Relaxed structures: amorphous As5S46Te44Se5

A learned potential made each cell by melting and quenching, and DFT then relaxed it at 0 K.

A cell of the glass, with its volume free (As6S46Se5Te44), relaxed in r2SCAN+rVV10:
101
Lattice="14.6027 0 0 0 14.6027 0 0 0 14.6027" pbc="T T T"
S 8.018 5.192 0.049
S 13.582 11.511 0.254
Te 6.191 13.964 0.334
Te 6.568 10.964 0.369
S 6.442 8.205 0.517
As 8.5 7.431 0.767
Te 14.376 4.204 1.432
S 11.066 5.819 1.392
S 8.765 11.094 1.364
Te 0.59 9.57 1.46
S 4.038 14.35 1.511
Te 12.57 7.796 1.57
S 0.343 1.961 1.844
Te 7.456 3.63 1.78
Te 4.613 4.391 1.986
As 3.75 8.007 1.963
Te 10.364 14.453 2.029
Te 1.777 12.088 2.384
Te 7.648 0.047 2.811
S 1.71 7.825 2.933
S 0.043 13.452 2.946
Se 10.901 2.124 3.048
S 8.366 7.346 3.031
S 4.653 9.703 3.196
S 4.774 6.4 3.279
Te 10.224 5.908 3.816
Te 11.319 10.443 3.814
S 13.305 4.182 3.913
Te 4.607 0.234 4.166
Te 1.788 3.631 4.175
S 4.181 3.177 4.281
S 12.83 6.01 4.519
S 5.4 12.547 4.551
As 3.051 9.781 4.782
Te 9 11.387 4.902
Te 13.309 11.79 5.229
S 10.822 1.709 5.254
Te 7.219 3.546 5.286
S 3.867 11.806 5.711
Te 8.541 1.13 5.832
S 1.786 5.379 5.897
S 9.667 6.739 6.227
S 14.12 1.284 6.346
S 3.858 8.351 6.348
S 1.313 0.573 6.633
S 5.431 0.458 6.683
S 10.143 4.805 6.671
Te 6.172 9.209 6.941
Te 0.885 8.468 7.09
Se 12.854 8.603 7.096
S 6.238 3.958 7.433
S 0.853 4.381 7.41
S 12.544 10.728 7.353
Te 1.102 12.753 7.442
Te 9.016 10.369 7.524
Te 4.412 2.299 7.718
As 13.562 5.692 7.726
Te 11.776 14.13 8.035
S 11.525 4.619 8.15
S 13.595 2.095 8.466
Te 5.093 11.293 8.457
Te 7.929 12.729 8.625
Te 1.467 10.081 9.167
Te 8.626 2.824 9.431
Te 13.895 13.242 9.524
S 0.324 1.299 9.582
S 4.159 7.777 9.804
S 3.383 14.362 9.793
As 7.267 6.278 9.887
Se 10.103 13.544 9.89
S 13.684 5.531 9.967
S 5.013 5.972 10.2
Te 1.341 6.37 10.246
S 6.618 0.253 10.278
Se 11.112 8.058 10.618
Se 5.919 10.845 10.914
S 7.557 4.309 10.992
Te 8.919 9.387 11.033
Te 10.79 2.409 11.105
S 0.745 8.48 11.06
S 4.853 14.469 11.072
S 7.58 7.539 11.752
Te 4.056 9.332 11.819
S 1.091 11.925 12.021
S 11.413 6.814 12.398
S 12.592 13.478 12.485
Te 4.908 2.957 12.742
As 13.519 11.4 12.663
Te 8.628 13.506 12.83
S 13.479 2.037 13.149
Te 1.281 4.17 13.237
Te 9.376 1.565 13.279
Te 13.434 7.48 13.563
Te 5.132 5.575 13.779
S 2.675 6.066 13.937
Te 2.326 12.811 13.964
S 3.724 10.919 14.136
Te 10.387 11.949 14.317
Te 2.842 2.139 14.407
Te 12.08 3.584 14.456
Te 13.667 14.595 14.516

A cell of the glass, with its volume free (As6S46Se5Te44), relaxed in r2SCAN+rVV10:
101
Lattice="14.6371 0 0 0 14.6371 0 0 0 14.6371" pbc="T T T"
S 2.423 12.807 0.048
Te 12.144 2.43 0.663
S 14.594 5.678 0.789
S 5.88 5.917 0.918
Te 9.552 1.694 0.976
Te 12.844 8.72 1.088
S 2.12 3.093 1.191
Te 2.72 8.648 1.167
S 6.059 3.926 1.343
Te 5.988 0.251 1.393
Te 8.068 6.799 1.604
Te 12.93 12.822 1.629
Te 0.505 10.292 1.722
S 13.456 6.621 2.155
S 2.67 4.505 2.534
Te 9.517 10.997 2.472
Te 2.489 12.773 2.568
Te 0.152 14.333 2.893
Te 6.483 9.655 3.085
Te 4.062 0.95 3.208
Te 7.747 13.886 3.307
Te 10.334 8.464 3.411
Te 4.869 3.735 3.566
Te 3.996 8.524 3.696
Te 13.987 3.161 3.803
Te 6.011 12.126 4.5
S 7.641 3.085 4.655
S 10.619 5.164 4.743
Te 11.456 2.874 4.805
Se 14.277 9.307 4.836
Te 7.998 8.118 5.003
Te 12.69 11.803 4.991
S 11.534 14.028 5.402
S 2.798 5.746 5.526
S 2.301 12.713 5.523
Te 1.265 2.247 5.585
Te 7.081 4.594 6.298
S 13.934 6.019 6.303
S 4.528 2.831 6.456
As 0.414 12.45 6.47
Te 12.838 8.316 6.614
As 4.239 7.161 6.655
S 11.584 10.914 6.841
Te 9.699 5.691 6.882
As 2.73 4.049 7.033
Te 4.15 10.653 7.169
S 8.789 12.762 7.235
Se 5.267 13.682 7.304
S 2.762 8.696 7.425
Te 7.62 0.321 7.484
As 10.879 13.625 7.558
S 10.232 1.306 7.739
S 12.922 4.978 7.66
S 14.316 14.234 7.671
S 0.585 11.024 8.099
Te 3.384 0.445 8.342
S 4.56 6.001 8.522
S 6.044 9.941 8.528
Te 6.544 3.042 8.662
S 14.001 7.862 8.886
S 12.725 6.452 9.34
S 0.325 2.42 9.385
S 7.553 6.974 9.432
S 0.604 4.401 9.714
Te 14.249 12.864 9.682
S 8.648 3.524 9.881
S 9.38 7.621 9.891
As 10.111 1.77 10.031
S 11.569 10.167 10.051
S 11.7 3.343 10.336
S 5.898 10.991 10.273
Te 2.962 6.77 10.487
Te 9.242 10.099 10.514
S 12.737 0.129 10.649
Te 2.65 13.664 10.575
Te 7.582 13.819 10.703
S 2.352 4.509 10.9
S 9.775 13.023 11.014
As 13.527 2.165 11.153
S 4.718 1.868 11.254
Te 6.449 5.944 11.497
S 4.795 14.509 11.717
Te 4.22 9.956 11.753
Se 0.32 10.079 11.967
Te 12.454 9.379 12.241
Te 8.754 5.172 12.696
S 7.674 0.414 12.781
Te 1.431 7.988 12.883
Te 10.008 -0.001 13.307
Te 4.864 2.98 13.422
Se 5.869 8.966 13.392
Te 13.423 13.568 13.502
S 11.635 11.076 13.591
S 13.361 5.334 13.734
Se 2.338 0.173 13.921
S 0.146 0.823 14.002
S 2.56 3.773 13.96
S 9.083 7.157 14.038
S 11.617 4.7 14.471
Te 8.702 10.891 14.451
S 6.262 10.876 14.567
